Relaxed crystal structures

AgIn2AsS2 (I-4m2), relaxed in HSEsol:
{"group": "I-4m2", "cell": {"a": 4.127, "c": 17.69}, "sites": [["Ag", "2a", 0, 0, 0], ["In", "4e", 0, 0, 0.3376], ["As", "2c", 0, 0.5, 0.25], ["S", "4f", 0, 0.5, 0.5831]]}

InAsS (P21/m), relaxed in HSEsol:
{"group": "P2_1/m", "cell": {"a": 3.985, "b": 3.839, "c": 8.361, "beta": 94.05}, "sites": [["In", "2e", 0.2236, 0.25, 0.1731], ["As", "2e", 0.2991, 0.25, 0.4881], ["S", "2e", 0.2359, 0.25, 0.8722]]}

InAsS3 (Cmc21), relaxed in HSEsol:
{"group": "Cmc2_1", "cell": {"a": 3.654, "b": 19.055, "c": 6.278}, "sites": [["In", "4a", 0, 0.1658, 0], ["As", "4a", 0, 0.3504, 0.0006], ["S", "4a", 0, 0.0859, 0.3435], ["S", "4a", 0, 0.2508, 0.6498], ["S", "4a", 0, 0.409, 0.3205]]}

In2S (R-3m), relaxed in HSEsol:
{"group": "R-3m", "cell": {"a": 3.833, "c": 34.13}, "sites": [["In", "6c", 0, 0, 0.1354], ["In", "6c", 0, 0, 0.2985], ["S", "6c", 0, 0, 0.4236]]}

In5As3S3 (Pmm2), relaxed in HSEsol:
{"group": "Pmm2", "cell": {"a": 4.148, "b": 12.413, "c": 5.939}, "sites": [["In", "1a", 0, 0, 0], ["In", "2g", 0, 0.3465, 0.0281], ["In", "2h", 0.5, 0.1751, 0.5053], ["As", "1c", 0.5, 0, 0.2619], ["As", "2g", 0, 0.1772, 0.7655], ["S", "1b", 0, 0.5, 0.7879], ["S", "2h", 0.5, 0.3415, 0.2733]]}

In2S3 (R-3c), relaxed in HSEsol:
{"group": "R-3c", "cell": {"a": 6.533, "c": 17.482}, "sites": [["In", "12c", 0, 0, 0.1444], ["S", "18e", 0.298, 0, 0.25]]}

In3AsS3 (Cm), relaxed in HSEsol:
{"group": "Cm", "cell": {"a": 13.635, "b": 4.037, "c": 7.064, "beta": 100.63}, "sites": [["In", "2a", 0, 0, 0], ["In", "2a", 0.2215, 0, 0.7637], ["In", "2a", 0.4855, 0, 0.4923], ["As", "2a", 0.4155, 0, 0.8064], ["S", "2a", 0.1777, 0, 0.0751], ["S", "2a", 0.6701, 0, 0.5521], ["S", "2a", 0.9247, 0, 0.2993]]}
